Relaxed surfaces of RhPtP4 (P21/c)

Miller indices refer to the conventional cell with roughly a = 5.7 Å, b = 5.7 Å, c = 5.7 Å, beta = 90.1°. A slab's termination, or an adsorbate's site, needn't be the most stable one. Unless it was free, the lattice is the bulk crystal's, which may come from another functional.

A (001) slab (16 P, 4 Pt and 4 Rh atoms), relaxed in r2SCAN:
24
Lattice="5.6994 0 0 0 5.7062 0 0 0 24.1722" pbc="T T F"
P 0.677 3.61 7.235
P 3.542 5.095 7.856
Rh 5.657 0.032 7.964
Pt 2.797 2.948 7.988
P 2.068 0.776 8.368
P 5.082 2.289 8.412
P 5.106 5.105 10.096
P 2.203 3.519 10.164
Rh 2.89 5.699 10.603
Pt 5.696 2.87 10.695
P 0.678 0.65 11.346
P 3.488 2.188 11.253
P 3.528 5.105 12.826
P 0.638 3.567 12.919
Pt 2.847 2.885 13.477
Rh 0.04 0.056 13.569
P 5.052 2.236 14.008
P 2.256 0.65 14.076
P 2.232 3.466 15.76
P 4.917 4.979 15.804
Rh 2.808 0.016 16.208
Pt 5.646 2.808 16.184
P 0.692 0.66 16.316
P 3.527 2.145 16.937

A (001) slab with H added as an adsorbate (1 H, 32 P, 8 Pt and 8 Rh atoms), relaxed in r2SCAN with the first 24 atoms held:
49
Lattice="5.6994 5.7062 0 -5.6994 5.7062 0 0 0 24.1722" pbc="T T F"
P 0.677 3.61 5.985
P 0.677 9.317 5.985
P -2.157 5.095 6.606
P 3.542 5.095 6.606
Pt -2.903 2.948 6.738
Pt 2.797 2.948 6.738
Rh -0.042 5.739 6.714
Rh 5.657 5.739 6.714
P -3.632 6.482 7.118
P 2.068 6.482 7.118
P -0.618 2.289 7.162
P -0.618 7.996 7.162
P -0.594 5.105 8.846
P -0.594 10.811 8.846
P -3.497 3.519 8.914
P 2.203 3.519 8.914
Pt -0.003 2.87 9.445
Rh -2.81 5.699 9.353
Rh 2.89 5.699 9.353
Pt -0.003 8.577 9.445
P -2.212 7.895 10.003
P 3.488 7.895 10.003
P -5.021 6.356 10.096
P 0.678 6.356 10.096
P -2.184 5.127 11.605
P 3.524 5.092 11.565
P 0.642 9.278 11.647
P 0.621 3.552 11.688
Pt -2.843 2.888 12.223
Pt 2.839 2.868 12.248
Rh 0.014 0.019 12.259
Rh 0.044 5.773 12.329
P -0.649 7.953 12.73
P -0.635 2.209 12.82
P 2.273 6.357 12.82
P -3.506 6.334 12.872
P -3.472 3.493 14.482
P 2.19 3.519 14.497
P -0.798 4.975 14.521
P 5.033 5.11 14.564
Rh 2.829 5.741 14.944
Pt -0.025 8.562 14.919
Pt -0.051 2.808 14.989
Rh -2.909 5.711 14.997
P 0.692 6.374 14.998
P -4.988 6.406 15.609
P -2.178 7.872 15.559
P 3.5 7.857 15.674
H -2.338 8.199 16.932

A (001) slab with S added as an adsorbate (32 P, 8 Pt, 8 Rh and 1 S atoms), relaxed in r2SCAN with the first 24 atoms held:
49
Lattice="5.6994 5.7062 0 -5.6994 5.7062 0 0 0 24.1722" pbc="T T F"
P 0.677 3.61 5.985
P 0.677 9.317 5.985
P -2.157 5.095 6.606
P 3.542 5.095 6.606
Pt -2.903 2.948 6.738
Pt 2.797 2.948 6.738
Rh -0.042 5.739 6.714
Rh 5.657 5.739 6.714
P -3.632 6.482 7.118
P 2.068 6.482 7.118
P -0.618 2.289 7.162
P -0.618 7.996 7.162
P -0.594 5.105 8.846
P -0.594 10.811 8.846
P -3.497 3.519 8.914
P 2.203 3.519 8.914
Pt -0.003 2.87 9.445
Rh -2.81 5.699 9.353
Rh 2.89 5.699 9.353
Pt -0.003 8.577 9.445
P -2.212 7.895 10.003
P 3.488 7.895 10.003
P -5.021 6.356 10.096
P 0.678 6.356 10.096
P 0.633 3.571 11.65
P -2.175 5.101 11.579
P 3.527 5.103 11.576
P 0.634 9.267 11.671
Pt -2.847 2.869 12.238
Pt 2.834 2.889 12.226
Rh 0.035 0.05 12.306
Rh 0.035 5.763 12.326
P -0.632 2.245 12.767
P -3.452 6.368 12.816
P 2.252 6.355 12.829
P -0.662 7.942 12.75
P -3.504 3.531 14.491
P 2.217 3.476 14.527
P -0.786 4.987 14.522
P 4.916 4.98 14.536
Pt -0.067 2.813 14.94
Pt -0.054 8.52 14.925
Rh -2.892 5.746 14.954
Rh 2.805 5.705 14.988
P -5.01 6.375 15.034
P 0.683 6.361 15.063
P 3.509 7.853 15.582
P -2.166 7.858 15.683
S -1.364 2.844 17.29

A (001) slab with S added as an adsorbate (32 P, 8 Pt, 8 Rh and 1 S atoms), relaxed in r2SCAN with the first 24 atoms held:
49
Lattice="5.6994 5.7062 0 -5.6994 5.7062 0 0 0 24.1722" pbc="T T F"
P 0.677 3.61 5.985
P 0.677 9.317 5.985
P -2.157 5.095 6.606
P 3.542 5.095 6.606
Pt -2.903 2.948 6.738
Pt 2.797 2.948 6.738
Rh -0.042 5.739 6.714
Rh 5.657 5.739 6.714
P -3.632 6.482 7.118
P 2.068 6.482 7.118
P -0.618 2.289 7.162
P -0.618 7.996 7.162
P -0.594 5.105 8.846
P -0.594 10.811 8.846
P -3.497 3.519 8.914
P 2.203 3.519 8.914
Pt -0.003 2.87 9.445
Rh -2.81 5.699 9.353
Rh 2.89 5.699 9.353
Pt -0.003 8.577 9.445
P -2.212 7.895 10.003
P 3.488 7.895 10.003
P -5.021 6.356 10.096
P 0.678 6.356 10.096
P -2.178 5.09 11.561
P 3.508 5.117 11.607
P 0.641 3.563 11.657
P 0.622 9.253 11.693
Pt 2.858 2.876 12.233
Pt 2.834 8.569 12.219
Rh 0.035 0.049 12.335
Rh 0.008 5.727 12.26
P -0.649 2.225 12.744
P -3.438 6.341 12.816
P -0.631 7.897 12.815
P 2.208 6.321 12.882
P 2.249 3.46 14.508
P -0.675 5.053 14.467
P 2.211 9.173 14.509
P 4.88 4.953 14.571
Pt -0.026 2.82 14.915
Rh -2.868 5.69 14.935
Rh 2.776 5.703 15.045
P -5.006 6.333 15.004
Pt -0.042 8.505 15.018
P 3.547 7.822 15.518
P 0.655 6.34 15.584
P -2.178 7.802 15.663
S 1.397 5.531 17.259

A (001) slab (32 P, 8 Pt and 8 Rh atoms), relaxed in r2SCAN with the first 24 atoms held:
48
Lattice="5.6994 5.7062 0 -5.6994 5.7062 0 0 0 24.1722" pbc="T T F"
P 0.677 3.61 5.985
P 0.677 9.317 5.985
P -2.157 5.095 6.606
P 3.542 5.095 6.606
Pt -2.903 2.948 6.738
Pt 2.797 2.948 6.738
Rh -0.042 5.739 6.714
Rh 5.657 5.739 6.714
P -3.632 6.482 7.118
P 2.068 6.482 7.118
P -0.618 2.289 7.162
P -0.618 7.996 7.162
P -0.594 5.105 8.846
P -0.594 10.811 8.846
P -3.497 3.519 8.914
P 2.203 3.519 8.914
Pt -0.003 2.87 9.445
Rh -2.81 5.699 9.353
Rh 2.89 5.699 9.353
Pt -0.003 8.577 9.445
P -2.212 7.895 10.003
P 3.488 7.895 10.003
P -5.021 6.356 10.096
P 0.678 6.356 10.096
P -2.172 5.104 11.576
P 3.529 5.106 11.577
P 0.638 3.566 11.67
P 0.638 9.272 11.668
Pt -2.854 2.883 12.226
Pt 2.847 2.884 12.228
Rh 0.04 0.055 12.319
Rh 0.04 5.762 12.319
P -0.649 2.235 12.758
P -3.443 6.356 12.825
P 2.254 6.355 12.826
P -0.647 7.942 12.758
P 2.231 3.464 14.512
P 2.23 9.173 14.51
P -0.783 4.98 14.563
P 4.914 4.976 14.552
Pt -0.054 2.807 14.933
Pt -0.054 8.512 14.934
Rh -2.894 5.722 14.957
Rh 2.805 5.722 14.96
P -5.01 6.364 15.057
P 0.691 6.366 15.07
P -2.175 7.848 15.689
P 3.524 7.85 15.683

A (010) slab (16 P, 4 Pt and 4 Rh atoms), relaxed in r2SCAN:
24
Lattice="5.7029 0 0 -0.014 5.7062 0 0 0 24.1734" pbc="T T F"
P 0.705 3.524 7.226
P 2.164 0.646 7.869
Pt 2.84 2.816 7.985
Rh 0.042 5.643 7.972
P 5.134 2.197 8.419
P 3.614 4.952 8.364
P 0.576 5.092 10.103
P 2.174 2.238 10.17
Rh 2.784 0.045 10.601
Pt 5.653 2.877 10.694
P 4.998 0.639 11.331
P 3.452 3.567 11.264
P 2.147 0.639 12.843
P 0.6 3.567 12.909
Pt 2.802 2.877 13.48
Rh 5.635 0.045 13.573
P 5.025 2.238 14.003
P 3.428 5.092 14.07
P 2.282 2.197 15.754
P 0.762 4.952 15.809
Pt 5.692 2.816 16.188
Rh 2.893 5.643 16.202
P 5.015 0.646 16.305
P 3.556 3.524 16.947

A (010) slab with H added as an adsorbate (1 H, 32 P, 8 Pt and 8 Rh atoms), relaxed in r2SCAN with the first 24 atoms held:
49
Lattice="5.6889 5.7062 0 -5.7169 5.7062 0 0 0 24.1734" pbc="T T F"
P 0.705 3.524 5.976
P 0.691 9.23 5.976
P -3.553 6.352 6.619
P 2.15 6.352 6.619
Rh 0.042 5.643 6.722
Pt -2.876 8.522 6.735
Pt 2.826 8.522 6.735
Rh 0.028 11.35 6.722
P -2.089 4.952 7.114
P 3.614 4.952 7.114
P -0.569 2.197 7.169
P -0.583 7.904 7.169
P 2.174 2.238 8.92
P 0.576 5.092 8.853
P 2.16 7.944 8.92
P 0.562 10.798 8.853
Pt -0.05 2.877 9.444
Rh -2.933 5.751 9.351
Rh 2.77 5.751 9.351
Pt -0.064 8.583 9.444
P -2.251 3.567 10.014
P 3.452 3.567 10.014
P -0.719 6.346 10.081
P 4.984 6.346 10.081
P 0.609 3.569 11.643
P -3.565 6.34 11.599
P 2.13 6.348 11.58
P 0.561 9.262 11.69
Pt -2.901 2.899 12.244
Pt 2.806 2.873 12.226
Rh -0.048 5.728 12.259
Rh 5.611 5.759 12.324
P -0.686 2.24 12.725
P 3.412 5.093 12.822
P -0.678 7.905 12.823
P -2.248 5.129 12.856
P -4.947 4.963 14.527
P -3.459 7.938 14.494
P 2.178 7.885 14.48
P 0.617 5.106 14.56
Pt -0.003 2.869 14.916
Rh 2.845 5.68 14.937
Rh -2.828 5.703 14.982
P 4.984 6.377 14.973
Pt -0.069 8.531 14.992
P -2.177 3.559 15.542
P -0.74 6.419 15.642
P 3.51 3.596 15.656
H -2.387 3.24 16.911

A (010) slab with S added as an adsorbate (32 P, 8 Pt, 8 Rh and 1 S atoms), relaxed in r2SCAN with the first 24 atoms held:
49
Lattice="5.6889 5.7062 0 -5.7169 5.7062 0 0 0 24.1734" pbc="T T F"
P 0.705 3.524 5.976
P 0.691 9.23 5.976
P -3.553 6.352 6.619
P 2.15 6.352 6.619
Rh 0.042 5.643 6.722
Pt -2.876 8.522 6.735
Pt 2.826 8.522 6.735
Rh 0.028 11.35 6.722
P -2.089 4.952 7.114
P 3.614 4.952 7.114
P -0.569 2.197 7.169
P -0.583 7.904 7.169
P 2.174 2.238 8.92
P 0.576 5.092 8.853
P 2.16 7.944 8.92
P 0.562 10.798 8.853
Pt -0.05 2.877 9.444
Rh -2.933 5.751 9.351
Rh 2.77 5.751 9.351
Pt -0.064 8.583 9.444
P -2.251 3.567 10.014
P 3.452 3.567 10.014
P -0.719 6.346 10.081
P 4.984 6.346 10.081
P -3.559 6.332 11.611
P 2.123 6.346 11.572
P 0.606 3.564 11.652
P 0.563 9.263 11.684
Pt 2.815 2.872 12.235
Pt 2.776 8.589 12.24
Rh -0.054 5.728 12.26
Rh 5.616 5.754 12.304
P -0.694 2.241 12.745
P 3.406 5.108 12.809
P -0.686 7.902 12.805
P -2.246 5.109 12.867
P -4.96 4.97 14.501
P 0.612 5.087 14.548
P -3.52 7.892 14.476
P 2.21 7.897 14.541
Pt -0.053 2.864 14.922
Rh -2.843 5.676 14.992
Rh 2.839 5.666 14.954
P 4.959 6.37 14.976
Pt -0.04 8.531 15.004
P 3.502 3.563 15.544
P -2.175 3.553 15.648
P -0.747 6.408 15.567
S 2.807 4.309 17.263

A (010) slab with S added as an adsorbate (32 P, 8 Pt, 8 Rh and 1 S atoms), relaxed in r2SCAN with the first 24 atoms held:
49
Lattice="5.6889 5.7062 0 -5.7169 5.7062 0 0 0 24.1734" pbc="T T F"
P 0.705 3.524 5.976
P 0.691 9.23 5.976
P -3.553 6.352 6.619
P 2.15 6.352 6.619
Rh 0.042 5.643 6.722
Pt -2.876 8.522 6.735
Pt 2.826 8.522 6.735
Rh 0.028 11.35 6.722
P -2.089 4.952 7.114
P 3.614 4.952 7.114
P -0.569 2.197 7.169
P -0.583 7.904 7.169
P 2.174 2.238 8.92
P 0.576 5.092 8.853
P 2.16 7.944 8.92
P 0.562 10.798 8.853
Pt -0.05 2.877 9.444
Rh -2.933 5.751 9.351
Rh 2.77 5.751 9.351
Pt -0.064 8.583 9.444
P -2.251 3.567 10.014
P 3.452 3.567 10.014
P -0.719 6.346 10.081
P 4.984 6.346 10.081
P -3.562 6.344 11.596
P 2.124 6.35 11.588
P 0.587 9.274 11.642
P 0.602 3.567 11.658
Pt 2.815 2.878 12.237
Pt 2.784 8.581 12.23
Rh -0.08 5.744 12.318
Rh 5.624 5.753 12.327
P -0.683 2.243 12.742
P -2.266 5.081 12.815
P 3.433 5.093 12.799
P -0.676 7.959 12.77
P -4.923 4.929 14.53
P 0.776 4.952 14.538
P -3.462 7.828 14.487
P 2.275 7.897 14.537
Pt 0.011 2.806 14.93
Rh 2.91 5.653 14.949
Pt -0.014 8.504 14.936
Rh -2.797 5.615 14.951
P -0.689 6.329 15.04
P 5.033 6.34 15.017
P -2.136 9.232 15.545
P -2.101 3.513 15.693
S -1.343 8.729 17.328

A (010) slab (32 P, 8 Pt and 8 Rh atoms), relaxed in r2SCAN with the first 24 atoms held:
48
Lattice="5.6889 5.7062 0 -5.7169 5.7062 0 0 0 24.1734" pbc="T T F"
P 0.705 3.524 5.976
P 0.691 9.23 5.976
P -3.553 6.352 6.619
P 2.15 6.352 6.619
Rh 0.042 5.643 6.722
Pt -2.876 8.522 6.735
Pt 2.826 8.522 6.735
Rh 0.028 11.35 6.722
P -2.089 4.952 7.114
P 3.614 4.952 7.114
P -0.569 2.197 7.169
P -0.583 7.904 7.169
P 2.174 2.238 8.92
P 0.576 5.092 8.853
P 2.16 7.944 8.92
P 0.562 10.798 8.853
Pt -0.05 2.877 9.444
Rh -2.933 5.751 9.351
Rh 2.77 5.751 9.351
Pt -0.064 8.583 9.444
P -2.251 3.567 10.014
P 3.452 3.567 10.014
P -0.719 6.346 10.081
P 4.984 6.346 10.081
P -3.569 6.344 11.592
P 2.134 6.344 11.591
P 0.602 3.566 11.658
P 0.587 9.272 11.659
Pt 2.802 2.875 12.229
Pt 2.789 8.582 12.229
Rh -0.079 5.749 12.323
Rh 5.622 5.749 12.324
P -0.677 2.237 12.753
P -2.273 5.09 12.82
P 3.428 5.09 12.819
P -0.691 7.941 12.753
P -3.434 7.901 14.504
P 2.269 7.902 14.504
P -4.938 4.948 14.553
P 0.763 4.952 14.564
Pt -0.011 2.815 14.937
Rh 2.894 5.643 14.949
Pt -0.024 8.521 14.937
Rh -2.809 5.642 14.951
P 5.003 6.35 15.039
P -0.702 6.351 15.058
P -2.145 3.524 15.698
P -2.16 9.23 15.696
